Relaxed structures from a DFT study of perovskite SrTiO3 with 4 Ba for Sr in 8 formula units; one quasi-random cell, (001) film clamped to the lattice of LaNiO3

They can include metastable forms, forms that only their symmetry keeps from distorting, and reference structures, such as a clean host or a free molecule. Many lattices were held, and may come from another functional. Learned potentials proposed many of the starting structures, and made any amorphous part.

A crystal, started in the perovskite structure (BaSrTi2O6), relaxed in PBEsol while clamped as a (001) film:
{"group": "P4_2mc", "cell": {"a": 7.591, "c": 8.545}, "sites": [["Ba", "2b", 0.5, 0.5, 0.0136], ["Ba", "2c", 0, 0.5, 0.0083], ["O", "4d", 0, 0.246, 0.2258], ["O", "4d", 0, 0.2491, 0.7451], ["O", "4e", 0.2482, 0.5, 0.7492], ["O", "4e", 0.2488, 0.5, 0.2351], ["O", "8f", 0.2321, 0.2558, 0.4836], ["Sr", "2a", 0, 0, 0.0269], ["Sr", "2c", 0, 0.5, 0.539], ["Ti", "8f", 0.2446, 0.2509, 0.2731]]}

A crystal, started in the perovskite structure (BaSrTi2O6), relaxed in r2SCAN+rVV10 while clamped as a (001) film:
{"group": "P4_2mc", "cell": {"a": 7.611, "c": 8.478}, "sites": [["Ba", "2b", 0.5, 0.5, 0.0115], ["Ba", "2c", 0, 0.5, 0.0077], ["O", "4d", 0, 0.2439, 0.2305], ["O", "4d", 0, 0.2506, 0.7444], ["O", "4e", 0.2468, 0.5, 0.2396], ["O", "4e", 0.2489, 0.5, 0.7482], ["O", "8f", 0.234, 0.2534, 0.4851], ["Sr", "2a", 0, 0, 0.0221], ["Sr", "2c", 0, 0.5, 0.5308], ["Ti", "8f", 0.2452, 0.2499, 0.2719]]}

A crystal, started in the perovskite structure (BaSrTi2O6), relaxed in LDA while clamped as a (001) film:
{"group": "P4_2mc", "cell": {"a": 7.517, "c": 8.33}, "sites": [["Ba", "2b", 0.5, 0.5, 0.0111], ["Ba", "2c", 0, 0.5, 0.0073], ["O", "4d", 0, 0.2432, 0.2292], ["O", "4d", 0, 0.2514, 0.7444], ["O", "4e", 0.2465, 0.5, 0.2382], ["O", "4e", 0.2496, 0.5, 0.7478], ["O", "8f", 0.2341, 0.254, 0.4877], ["Sr", "2a", 0, 0, 0.0219], ["Sr", "2c", 0, 0.5, 0.5312], ["Ti", "8f", 0.2454, 0.25, 0.2709]]}
